Relaxed crystal structures

YCu2Te3 (C2/m), relaxed in r2SCAN:
{"group": "C2/m", "cell": {"a": 21.596, "b": 4.108, "c": 7.592, "beta": 100.86}, "sites": [["Y", "4i", 0.1527, 0, 0.0253], ["Cu", "4i", 0.2123, 0, 0.4145], ["Cu", "4i", 0.4502, 0, 0.8551], ["Te", "4i", 0.0903, 0, 0.3485], ["Te", "4i", 0.2488, 0, 0.7595], ["Te", "4i", 0.4312, 0, 0.1832]]}

Bi2SiO5 (Cmc21), relaxed in r2SCAN:
{"group": "Cmc2_1", "cell": {"a": 15.236, "b": 5.49, "c": 5.34}, "sites": [["Bi", "8b", 0.1654, 0.2186, 0], ["Si", "4a", 0, 0.3223, 0.4382], ["O", "4a", 0, 0.4777, 0.7036], ["O", "8b", 0.0909, 0.1741, 0.4179], ["O", "8b", 0.2512, 0.4864, 0.2248]]}

Sn2Te5 (C2/m), relaxed in r2SCAN:
{"group": "C2/m", "cell": {"a": 14.615, "b": 4.315, "c": 9.926, "beta": 124.48}, "sites": [["Sn", "4i", 0.378, 0, 0.6377], ["Te", "2a", 0, 0, 0], ["Te", "4i", 0.1162, 0, 0.5645], ["Te", "4i", 0.3963, 0, 0.0928]]}

Sn2Te5 (C2/m), relaxed in r2SCAN:
{"group": "C2/m", "cell": {"a": 7.68, "b": 4.393, "c": 13.619, "beta": 101.52}, "sites": [["Te", "2a", 0, 0, 0], ["Sn", "4i", 0.7218, 0, 0.1429], ["Te", "4i", 0.4405, 0, 0.2734], ["Te", "4i", 0.1593, 0, 0.435]]}

Sr3Ge2O7 (I4/mmm), relaxed in r2SCAN:
{"group": "I4/mmm", "cell": {"a": 3.823, "c": 19.938}, "sites": [["Sr", "2a", 0, 0, 0], ["Sr", "4e", 0, 0, 0.1838], ["Ge", "4e", 0, 0, 0.404], ["O", "2b", 0, 0, 0.5], ["O", "4e", 0, 0, 0.3094], ["O", "8g", 0, 0.5, 0.0947]]}

Bi2SiO5 (Cmc21), no spin, relaxed in r2SCAN:
{"group": "Cmc2_1", "cell": {"a": 15.237, "b": 5.49, "c": 5.34}, "sites": [["Bi", "8b", 0.1654, 0.2186, 0], ["Si", "4a", 0, 0.3223, 0.4381], ["O", "4a", 0, 0.4778, 0.7034], ["O", "8b", 0.0909, 0.1741, 0.4178], ["O", "8b", 0.2488, 0.0136, 0.7249]]}
